Relaxed structures from a DFT study of S substituting for Sc at the Σ3 (112)[1-10] symmetric tilt grain boundary in L12 Al3Sc

They can include metastable forms and reference structures, such as a clean host or a free molecule. Learned potentials proposed many of the starting structures, and made any amorphous part.

A periodic cell (Al180SSc59), relaxed in r2SCAN with the first 40 atoms held:
240
Lattice="11.5587 7.0782 0 -11.5587 7.0782 0 0 0 25.6101" pbc="T T T"
Sc 0 2.244 0.125
Sc 0 9.322 0.125
Al -7.167 4.613 0.354
Al -4.392 4.613 0.354
Al 4.392 4.613 0.354
Al 7.167 4.613 0.354
Al -1.486 4.699 0.416
Al 1.485 4.699 0.416
Al -1.486 11.777 0.416
Al 1.485 11.777 0.416
Sc -2.957 2.21 0.86
Sc 2.957 2.21 0.86
Al -5.78 9.195 0.866
Al 5.779 9.195 0.866
Sc -2.957 9.288 0.86
Sc 2.957 9.288 0.86
Al -10.169 7.025 1.826
Al -1.39 7.025 1.826
Al 1.39 7.025 1.826
Al 10.169 7.025 1.826
Al -7.186 6.944 1.862
Al -4.374 6.944 1.862
Al 4.373 6.943 1.862
Al 7.185 6.943 1.862
Al -5.78 4.835 23.697
Sc -2.883 4.805 23.654
Sc 2.883 4.805 23.654
Al 5.779 4.835 23.697
Sc -2.883 11.883 23.654
Sc 2.883 11.883 23.654
Al 0 4.733 23.753
Al 0 11.811 23.753
Al -9.997 7.127 24.718
Al -1.562 7.127 24.718
Al 1.562 7.127 24.718
Al 9.997 7.127 24.718
Al -7.208 7.172 24.718
Al -4.351 7.172 24.718
Al 4.351 7.172 24.718
Al 7.208 7.172 24.718
Al -2.9 4.565 2.743
Al 2.902 4.565 2.742
Al -2.899 11.64 2.742
Al 2.903 11.639 2.742
Sc -5.779 4.555 2.776
Sc 0.001 4.608 2.775
Sc 5.78 4.555 2.775
Sc 0.002 11.684 2.773
Al -1.423 2.21 3.405
Al 1.424 2.212 3.406
Al -1.422 9.288 3.411
Al 1.424 9.29 3.413
Al -7.22 9.27 3.467
Al -4.334 9.27 3.469
Al 4.336 9.269 3.468
Al 7.222 9.271 3.47
Sc -8.671 6.95 4.349
Al 0.001 6.97 4.349
Sc 8.674 6.951 4.349
Al 0.001 14.046 4.344
Al -5.777 6.948 4.353
Al 5.778 6.949 4.353
Sc -2.882 6.954 4.357
Sc 2.884 6.953 4.356
Al -7.222 4.595 5.226
Al -4.332 4.597 5.223
Al -1.442 4.607 5.218
Al 1.446 4.606 5.217
Al 4.336 4.597 5.224
Al 7.227 4.595 5.224
Al -1.444 11.68 5.215
Al 1.449 11.679 5.215
Al -2.883 2.233 5.974
Sc 0.001 2.237 5.961
Al 2.886 2.235 5.974
Sc -5.776 9.299 5.992
Al -2.88 9.312 5.984
Sc 0.001 9.315 5.977
Al 2.883 9.313 5.984
Sc 5.779 9.299 5.993
Al -10.113 6.941 6.852
Al -7.223 6.929 6.855
Al -4.323 6.935 6.862
Al -1.438 6.946 6.87
Al 1.443 6.943 6.87
Al 4.326 6.935 6.86
Al 7.225 6.93 6.855
Al 10.118 6.943 6.851
Al -5.776 4.571 7.748
Sc -2.894 4.587 7.749
Al 0.002 4.592 7.747
Sc 2.899 4.586 7.749
Al 5.779 4.571 7.748
Al 0.002 11.666 7.736
Sc -2.893 11.659 7.758
Sc 2.897 11.658 7.758
Al -1.439 2.207 8.441
Al 1.444 2.208 8.441
Al -7.224 9.274 8.451
Al -4.329 9.273 8.468
Al -1.433 9.293 8.478
Al 1.436 9.293 8.48
Al 4.332 9.273 8.467
Al 7.227 9.274 8.453
Al -8.647 6.919 9.361
Sc -5.764 6.928 9.351
Al -2.883 6.922 9.397
Al 2.886 6.92 9.398
Sc 5.766 6.928 9.35
Al 8.65 6.92 9.364
Sc 0.001 6.954 9.401
Sc 0.002 14.012 9.373
Al -1.45 4.656 10.404
Al 1.455 4.656 10.407
Al -1.491 11.74 10.358
Al 1.495 11.738 10.358
Al -7.191 4.65 10.498
Al -4.328 4.637 10.468
Al 4.333 4.636 10.463
Al 7.196 4.652 10.498
Sc -2.881 2.233 10.806
Sc 2.885 2.233 10.805
Sc -2.892 9.338 10.843
Sc 2.895 9.335 10.844
Al 0.002 2.297 10.859
Al -5.787 9.313 10.884
Al 5.788 9.314 10.884
Al 0.002 9.38 10.957
Al -10.008 6.993 11.875
Al -7.192 6.993 11.918
Al -4.301 6.97 11.93
Al -1.5 7.015 11.947
Al 1.5 7.014 11.947
Al 4.302 6.969 11.932
Al 7.195 6.993 11.918
Al 10.012 6.992 11.874
Sc 0.003 11.92 12.915
Al -1.468 2.352 13.144
Al 1.475 2.353 13.145
Al -7.198 9.638 13.135
Al 7.201 9.633 13.137
Al -4.402 9.541 13.15
Al -1.494 9.492 13.213
Al 1.498 9.491 13.214
Al 4.403 9.538 13.152
Al -5.697 5 13.649
S 0.002 4.228 13.695
Sc -2.729 4.88 13.691
Sc 2.727 4.879 13.695
Al 5.7 5.002 13.651
Sc -2.987 11.976 13.664
Sc 2.99 11.974 13.666
Al -10.183 7.148 14.621
Al 10.184 7.15 14.621
Al -7.165 7.26 14.648
Al 7.166 7.258 14.649
Al -4.344 7.23 14.676
Al -1.413 7.229 14.672
Al 1.415 7.228 14.674
Al 4.348 7.229 14.677
Al -2.887 2.533 15.543
Al 2.888 2.532 15.543
Al -2.906 9.611 15.547
Al 2.908 9.611 15.547
Sc 0.001 2.509 15.603
Sc -5.787 9.632 15.574
Sc 0.001 9.585 15.588
Sc 5.79 9.631 15.573
Al -1.43 11.963 16.212
Al 1.433 11.964 16.212
Al -7.204 4.912 16.275
Al -4.328 4.908 16.285
Al 4.328 4.906 16.285
Al 7.205 4.914 16.275
Al -1.485 4.866 16.394
Al 1.484 4.868 16.396
Al 0.001 0.117 17.149
Sc -8.674 7.215 17.153
Al -5.779 7.225 17.161
Sc -2.888 7.225 17.189
Al 0.001 7.206 17.166
Sc 2.888 7.223 17.189
Al 5.78 7.224 17.159
Sc 8.675 7.216 17.151
Al -7.233 9.577 18.033
Al -4.339 9.573 18.036
Al -1.444 9.566 18.037
Al 1.445 9.565 18.038
Al 4.337 9.573 18.034
Al 7.233 9.578 18.033
Al -1.447 2.469 18.063
Al 1.447 2.469 18.065
Al -2.893 4.844 18.822
Sc 0.001 4.841 18.827
Al 2.892 4.844 18.823
Sc -5.786 4.864 18.811
Sc 5.785 4.864 18.81
Al -2.882 11.929 18.792
Sc 0 11.926 18.781
Al 2.881 11.929 18.793
Al -10.117 7.206 19.679
Al -7.234 7.223 19.668
Al -4.332 7.225 19.674
Al -1.439 7.219 19.693
Al 1.438 7.218 19.695
Al 4.333 7.224 19.674
Al 7.234 7.224 19.667
Al 10.116 7.208 19.679
Sc -2.898 2.481 20.588
Al -0.001 2.471 20.573
Sc 2.896 2.481 20.59
Al -5.778 9.582 20.564
Sc -2.895 9.564 20.576
Al 0 9.558 20.562
Sc 2.894 9.565 20.576
Al 5.778 9.582 20.565
Al -1.435 4.847 21.296
Al 1.434 4.848 21.297
Al -7.234 4.875 21.279
Al -4.338 4.87 21.287
Al 4.338 4.87 21.288
Al 7.233 4.875 21.277
Al -1.432 11.926 21.285
Al 1.431 11.928 21.285
Sc -5.781 7.217 22.145
Sc 5.781 7.218 22.146
Sc 0 0.105 22.216
Al -8.656 7.208 22.195
Al -2.905 7.214 22.198
Sc 0 7.186 22.219
Al 2.903 7.214 22.198
Al 8.656 7.208 22.194
Al -1.496 2.386 23.19
Al 1.495 2.385 23.191
Al -1.496 9.466 23.187
Al 1.495 9.466 23.187
Al -7.199 9.497 23.303
Al -4.36 9.498 23.297
Al 4.358 9.498 23.3
Al 7.197 9.499 23.3

A periodic cell (Al180SSc59), relaxed in r2SCAN with the first 40 atoms held:
240
Lattice="11.5587 7.0782 0 -11.5587 7.0782 0 0 0 25.6101" pbc="T T T"
Sc 0 2.244 0.125
Sc 0 9.322 0.125
Al -7.167 4.613 0.354
Al -4.392 4.613 0.354
Al 4.392 4.613 0.354
Al 7.167 4.613 0.354
Al -1.486 4.699 0.416
Al 1.485 4.699 0.416
Al -1.486 11.777 0.416
Al 1.485 11.777 0.416
Sc -2.957 2.21 0.86
Sc 2.957 2.21 0.86
Al -5.78 9.195 0.866
Al 5.779 9.195 0.866
Sc -2.957 9.288 0.86
Sc 2.957 9.288 0.86
Al -10.169 7.025 1.826
Al -1.39 7.025 1.826
Al 1.39 7.025 1.826
Al 10.169 7.025 1.826
Al -7.186 6.944 1.862
Al -4.374 6.944 1.862
Al 4.373 6.943 1.862
Al 7.185 6.943 1.862
Al -5.78 4.835 23.697
Sc -2.883 4.805 23.654
Sc 2.883 4.805 23.654
Al 5.779 4.835 23.697
Sc -2.883 11.883 23.654
Sc 2.883 11.883 23.654
Al 0 4.733 23.753
Al 0 11.811 23.753
Al -9.997 7.127 24.718
Al -1.562 7.127 24.718
Al 1.562 7.127 24.718
Al 9.997 7.127 24.718
Al -7.208 7.172 24.718
Al -4.351 7.172 24.718
Al 4.351 7.172 24.718
Al 7.208 7.172 24.718
Al -2.899 4.57 2.747
Al 2.9 4.572 2.742
Al -2.898 11.65 2.737
Al 2.905 11.65 2.743
Sc -5.777 4.561 2.779
Sc 0 4.614 2.778
Sc 5.779 4.562 2.773
Sc 0.005 11.693 2.773
Al -1.421 2.218 3.409
Al 1.426 2.22 3.412
Al -1.419 9.294 3.402
Al 1.427 9.298 3.407
Al -7.221 9.277 3.467
Al -4.335 9.277 3.466
Al 4.338 9.277 3.472
Al 7.223 9.278 3.473
Al 0.002 6.978 4.348
Al 0.007 14.06 4.347
Sc -8.668 6.966 4.357
Al -5.777 6.958 4.356
Sc -2.883 6.963 4.359
Sc 2.884 6.964 4.357
Al 5.78 6.961 4.351
Sc 8.679 6.964 4.354
Al -7.219 4.611 5.233
Al -4.33 4.608 5.232
Al -1.445 4.618 5.225
Al 1.443 4.62 5.223
Al 4.329 4.606 5.217
Al 7.224 4.608 5.207
Al -1.433 11.696 5.199
Al 1.461 11.694 5.212
Al -2.879 2.252 5.987
Sc 0.004 2.255 5.981
Al 2.888 2.252 5.99
Sc -5.773 9.31 5.993
Al -2.876 9.32 5.975
Sc 0.005 9.328 5.967
Al 2.887 9.329 5.989
Sc 5.782 9.313 6.004
Al 7.235 6.957 6.85
Al -4.328 6.949 6.864
Al 4.328 6.949 6.86
Al -10.103 6.967 6.864
Al -7.224 6.954 6.868
Al -1.437 6.958 6.87
Al 1.44 6.961 6.871
Al 10.13 6.972 6.854
Al 5.774 4.601 7.694
Sc -2.876 11.683 7.691
Al 0.03 11.701 7.686
Al -5.775 4.59 7.765
Sc -2.894 4.606 7.775
Al -0.001 4.612 7.753
Sc 2.891 4.605 7.762
Sc 2.905 11.682 7.773
Al -1.433 2.238 8.48
Al 1.445 2.245 8.484
Al -7.209 9.309 8.485
Al -4.315 9.298 8.469
Al -1.422 9.316 8.466
Al 1.432 9.319 8.48
Al 4.331 9.289 8.475
Al 7.23 9.285 8.476
Sc 5.785 6.934 9.346
Al 2.903 6.949 9.383
Al 8.672 6.929 9.373
Al -8.644 6.951 9.395
Sc -5.774 6.954 9.354
Al -2.905 6.964 9.403
Sc -0.005 6.969 9.407
Sc 0.023 14.058 9.386
Al -1.366 11.73 10.132
Al 7.159 4.618 10.17
Al -1.498 4.677 10.391
Al 1.494 4.687 10.369
Al 1.499 11.764 10.408
Al -7.195 4.657 10.505
Al -4.355 4.659 10.519
Al 4.357 4.657 10.516
Sc 2.885 9.343 10.85
Sc -2.898 2.238 10.857
Sc 2.9 2.271 10.864
Al 0 2.353 10.943
Al -5.74 9.345 10.916
Al 5.773 9.31 10.898
Sc -2.851 9.398 10.864
Al 0.012 9.401 10.952
Al 7.209 6.926 11.913
Al -10.013 7.012 11.931
Al -7.204 6.994 11.928
Al -4.349 6.992 11.932
Al -1.582 6.99 11.911
Al 1.553 7.046 11.921
Al 4.34 6.978 11.935
Al 10.097 7.139 11.883
S -2.779 11.704 12.288
Sc 0.012 4.84 12.93
Sc -0.223 11.896 12.931
Al -1.481 2.414 13.229
Al 1.478 2.365 13.228
Al 1.466 9.496 13.229
Al 7.159 9.514 13.17
Al -7.122 9.603 13.153
Al -4.313 9.602 13.224
Al 4.379 9.55 13.165
Al -1.471 9.334 13.279
Sc -2.971 4.862 13.666
Sc 2.953 4.884 13.677
Al -5.795 4.955 13.68
Sc 2.922 11.961 13.66
Al 5.811 5.012 13.798
Al -10.228 7.123 14.632
Al 1.394 7.147 14.637
Al 10.118 7.138 14.618
Al -1.371 7.07 14.664
Al -7.19 7.232 14.661
Al -4.373 7.215 14.671
Al 4.372 7.227 14.683
Al 7.214 7.178 14.669
Al -2.904 2.494 15.548
Al 2.907 2.52 15.549
Sc 0.004 2.477 15.589
Sc 0.005 9.52 15.612
Sc -5.773 9.602 15.601
Al -2.883 9.609 15.553
Al 2.892 9.595 15.557
Sc 5.77 9.599 15.59
Al -1.436 4.843 16.236
Al 1.423 4.867 16.228
Al 7.262 4.878 16.247
Al -1.444 11.937 16.166
Al 1.399 11.933 16.217
Al -7.231 4.883 16.271
Al -4.347 4.879 16.278
Al 4.336 4.883 16.297
Sc -8.688 7.192 17.148
Al -0.014 0.096 17.151
Al -5.782 7.196 17.157
Sc -2.885 7.19 17.169
Al 0 7.166 17.174
Sc 2.882 7.196 17.173
Al 5.782 7.192 17.162
Sc 8.673 7.199 17.178
Al -1.445 2.457 18.03
Al 1.448 2.461 18.031
Al -4.336 9.548 18.04
Al -1.443 9.536 18.038
Al 1.443 9.539 18.041
Al 7.22 9.547 18.035
Al -7.228 9.55 18.04
Al 4.328 9.551 18.039
Sc -5.782 4.844 18.805
Al -2.885 4.826 18.797
Sc -0.002 4.819 18.789
Al 2.879 4.827 18.802
Sc 5.777 4.844 18.816
Al -2.882 11.906 18.79
Sc 0 11.902 18.79
Al 2.878 11.908 18.792
Al -10.122 7.193 19.673
Al -7.236 7.205 19.665
Al -4.329 7.206 19.669
Al -1.441 7.192 19.681
Al 1.438 7.191 19.684
Al 4.326 7.207 19.672
Al 7.226 7.205 19.669
Al 10.119 7.19 19.678
Sc -2.895 2.47 20.57
Al 0 2.461 20.558
Sc 2.893 2.472 20.575
Al -0.002 9.541 20.562
Al -5.781 9.565 20.562
Sc -2.896 9.552 20.565
Sc 2.889 9.553 20.575
Al 5.777 9.569 20.562
Al -1.434 4.836 21.287
Al 1.431 4.837 21.287
Al -7.232 4.863 21.277
Al -4.33 4.862 21.277
Al 4.329 4.861 21.283
Al 7.231 4.861 21.279
Al -1.434 11.914 21.286
Al 1.431 11.917 21.285
Sc -5.781 7.207 22.144
Sc 5.779 7.21 22.145
Sc -0.001 0.099 22.213
Al -8.657 7.204 22.192
Al -2.904 7.205 22.189
Sc 0 7.176 22.217
Al 2.903 7.204 22.193
Al 8.654 7.204 22.191
Al -1.495 2.384 23.18
Al 1.493 2.383 23.182
Al -1.496 9.463 23.178
Al 1.492 9.463 23.182
Al -7.201 9.495 23.291
Al -4.36 9.496 23.284
Al 4.356 9.495 23.296
Al 7.199 9.496 23.291

A periodic cell (Al180SSc59), relaxed in r2SCAN with the first 40 atoms held:
240
Lattice="11.5587 7.0782 0 -11.5587 7.0782 0 0 0 25.6101" pbc="T T T"
Sc 0 2.244 0.125
Sc 0 9.322 0.125
Al -7.167 4.613 0.354
Al -4.392 4.613 0.354
Al 4.392 4.613 0.354
Al 7.167 4.613 0.354
Al -1.486 4.699 0.416
Al 1.485 4.699 0.416
Al -1.486 11.777 0.416
Al 1.485 11.777 0.416
Sc -2.957 2.21 0.86
Sc 2.957 2.21 0.86
Al -5.78 9.195 0.866
Al 5.779 9.195 0.866
Sc -2.957 9.288 0.86
Sc 2.957 9.288 0.86
Al -10.169 7.025 1.826
Al -1.39 7.025 1.826
Al 1.39 7.025 1.826
Al 10.169 7.025 1.826
Al -7.186 6.944 1.862
Al -4.374 6.944 1.862
Al 4.373 6.943 1.862
Al 7.185 6.943 1.862
Al -5.78 4.835 23.697
Sc -2.883 4.805 23.654
Sc 2.883 4.805 23.654
Al 5.779 4.835 23.697
Sc -2.883 11.883 23.654
Sc 2.883 11.883 23.654
Al 0 4.733 23.753
Al 0 11.811 23.753
Al -9.997 7.127 24.718
Al -1.562 7.127 24.718
Al 1.562 7.127 24.718
Al 9.997 7.127 24.718
Al -7.208 7.172 24.718
Al -4.351 7.172 24.718
Al 4.351 7.172 24.718
Al 7.208 7.172 24.718
Al -2.897 4.569 2.75
Al 2.902 4.564 2.742
Al -2.897 11.647 2.732
Al 2.909 11.643 2.739
Sc -5.775 4.555 2.776
Sc 0.003 4.609 2.776
Sc 5.779 4.555 2.771
Sc 0.008 11.686 2.769
Al -1.42 2.215 3.41
Al 1.428 2.216 3.414
Al -1.418 9.289 3.407
Al 1.43 9.291 3.408
Al -7.219 9.272 3.47
Al -4.331 9.272 3.471
Al 4.341 9.269 3.471
Al 7.228 9.274 3.473
Al 0.004 6.971 4.348
Al 5.78 6.95 4.349
Al 0.01 14.052 4.345
Sc -8.663 6.958 4.352
Al -5.773 6.952 4.354
Sc -2.879 6.962 4.379
Sc 2.886 6.955 4.355
Sc 8.681 6.955 4.358
Al -7.214 4.597 5.228
Al -4.325 4.603 5.233
Al -1.441 4.613 5.228
Al 1.449 4.607 5.222
Al 4.332 4.593 5.218
Al 7.226 4.591 5.198
Al -1.431 11.679 5.188
Al 1.468 11.68 5.202
Al -2.876 2.247 5.987
Sc 0.001 2.244 5.978
Al 2.888 2.242 5.986
Sc -5.77 9.298 6
Al -2.871 9.31 6.004
Sc 0.011 9.315 5.967
Al 2.894 9.314 5.986
Sc 5.791 9.298 5.999
Al -7.223 6.938 6.859
Al -4.317 6.949 6.881
Al 1.449 6.946 6.866
Al 4.336 6.93 6.859
Al 7.236 6.946 6.854
Al -10.101 6.954 6.86
Al -1.435 6.962 6.891
Al 10.133 6.963 6.859
Sc -2.878 11.681 7.644
Al 5.787 4.575 7.694
Al 0.036 11.687 7.654
Al -5.768 4.568 7.753
Sc -2.89 4.603 7.784
Al 0.003 4.597 7.751
Sc 2.908 4.583 7.777
Sc 2.908 11.661 7.769
Al -1.43 2.224 8.482
Al 1.436 2.227 8.474
Al -7.21 9.279 8.48
Al 1.441 9.296 8.475
Al 4.347 9.268 8.463
Al 7.236 9.268 8.475
Al -4.271 9.303 8.568
Al -1.46 9.314 8.554
Sc -5.789 6.916 9.32
Sc 5.786 6.907 9.347
Al -8.652 6.932 9.382
Sc 0.02 6.939 9.383
Al 2.918 6.927 9.385
Al 8.67 6.875 9.41
Sc 0.019 14.04 9.404
Al -2.904 7.041 9.457
Al -1.312 11.644 10.027
Al 7.176 4.523 10.175
Al -1.499 4.696 10.387
Al 1.494 4.677 10.376
Al 1.519 11.735 10.379
Al -7.18 4.647 10.5
Al -4.353 4.658 10.493
Al 4.383 4.62 10.568
Sc -2.889 2.263 10.848
Sc 2.859 2.252 10.845
Sc 2.928 9.325 10.838
Al -0.012 2.335 10.949
Al -5.758 9.259 10.885
Al 0.03 9.323 10.918
Al 5.795 9.292 10.894
S -2.65 10.85 11.815
Al 7.195 6.926 11.932
Al -10.022 7.016 11.917
Al -7.227 6.993 11.91
Al -4.35 7.007 11.906
Al -1.561 7.031 11.88
Al 1.571 7.034 11.908
Al 4.353 6.98 11.934
Al 10.007 7.082 11.925
Sc -0.114 11.872 12.805
Sc 0.004 4.827 12.933
Al -4.393 9.51 13.108
Al -7.164 9.602 13.122
Al -1.494 2.388 13.227
Al 1.477 2.376 13.224
Al -1.419 9.324 13.18
Al 1.48 9.503 13.195
Al 7.167 9.53 13.164
Al 4.394 9.564 13.158
Sc -2.967 4.868 13.647
Sc 2.942 4.881 13.681
Al -5.789 4.972 13.655
Al 5.748 4.994 13.729
Sc 2.926 11.951 13.656
Sc -3.009 12.007 13.945
Al -10.185 7.133 14.629
Al -1.409 7.102 14.631
Al -7.179 7.243 14.646
Al 1.36 7.162 14.618
Al 10.17 7.145 14.652
Al -4.364 7.225 14.651
Al 4.349 7.241 14.681
Al 7.145 7.257 14.711
Al 2.895 2.524 15.547
Al -2.898 9.57 15.516
Al 2.889 9.604 15.545
Al -2.91 2.525 15.559
Sc -0.008 2.466 15.588
Sc -5.778 9.627 15.575
Sc -0.009 9.568 15.581
Sc 5.77 9.615 15.59
Al -1.437 4.859 16.222
Al 1.405 4.875 16.216
Al 1.426 11.947 16.24
Al -7.225 4.896 16.27
Al -4.34 4.894 16.272
Al 4.308 4.891 16.299
Al -1.426 11.94 16.304
Al 7.186 4.885 16.379
Al -0.001 0.108 17.175
Sc -8.673 7.206 17.153
Al -5.782 7.215 17.155
Sc -2.891 7.211 17.151
Al -0.015 7.191 17.163
Sc 2.86 7.21 17.165
Al 5.759 7.218 17.188
Sc 8.666 7.203 17.175
Al -1.45 2.468 18.033
Al 1.44 2.467 18.03
Al -1.448 9.547 18.036
Al -7.234 9.558 18.037
Al -4.348 9.557 18.044
Al 1.436 9.551 18.036
Al 4.319 9.562 18.038
Al 7.218 9.562 18.039
Al -2.888 4.838 18.791
Sc -0.006 4.832 18.785
Al 2.868 4.838 18.799
Sc -5.784 4.855 18.805
Sc 5.759 4.855 18.831
Al -2.89 11.917 18.824
Sc 0 11.911 18.804
Al 2.878 11.918 18.794
Al -10.121 7.203 19.68
Al -7.234 7.217 19.663
Al -4.333 7.215 19.666
Al -1.446 7.201 19.676
Al 1.429 7.202 19.678
Al 4.315 7.219 19.674
Al 7.223 7.217 19.677
Al 10.116 7.204 19.686
Sc -2.898 2.479 20.574
Al -0.004 2.47 20.56
Sc 2.888 2.479 20.575
Al -0.005 9.546 20.559
Al -5.785 9.571 20.56
Sc -2.9 9.553 20.584
Sc 2.888 9.559 20.577
Al 5.774 9.579 20.563
Al -1.437 4.845 21.283
Al 1.425 4.843 21.286
Al -7.23 4.869 21.279
Al -4.331 4.871 21.275
Al 4.322 4.868 21.285
Al 7.225 4.867 21.285
Al -1.436 11.92 21.292
Al 1.429 11.923 21.289
Sc -5.782 7.213 22.143
Sc 5.775 7.215 22.146
Sc -0.002 0.104 22.216
Al -8.658 7.209 22.194
Al -2.906 7.205 22.191
Sc -0.004 7.181 22.214
Al 2.899 7.209 22.195
Al 8.652 7.21 22.196
Al -1.496 2.386 23.183
Al 1.491 2.386 23.183
Al -1.5 9.462 23.187
Al 1.493 9.464 23.186
Al -7.204 9.496 23.297
Al -4.363 9.497 23.296
Al 4.356 9.497 23.297
Al 7.197 9.498 23.293
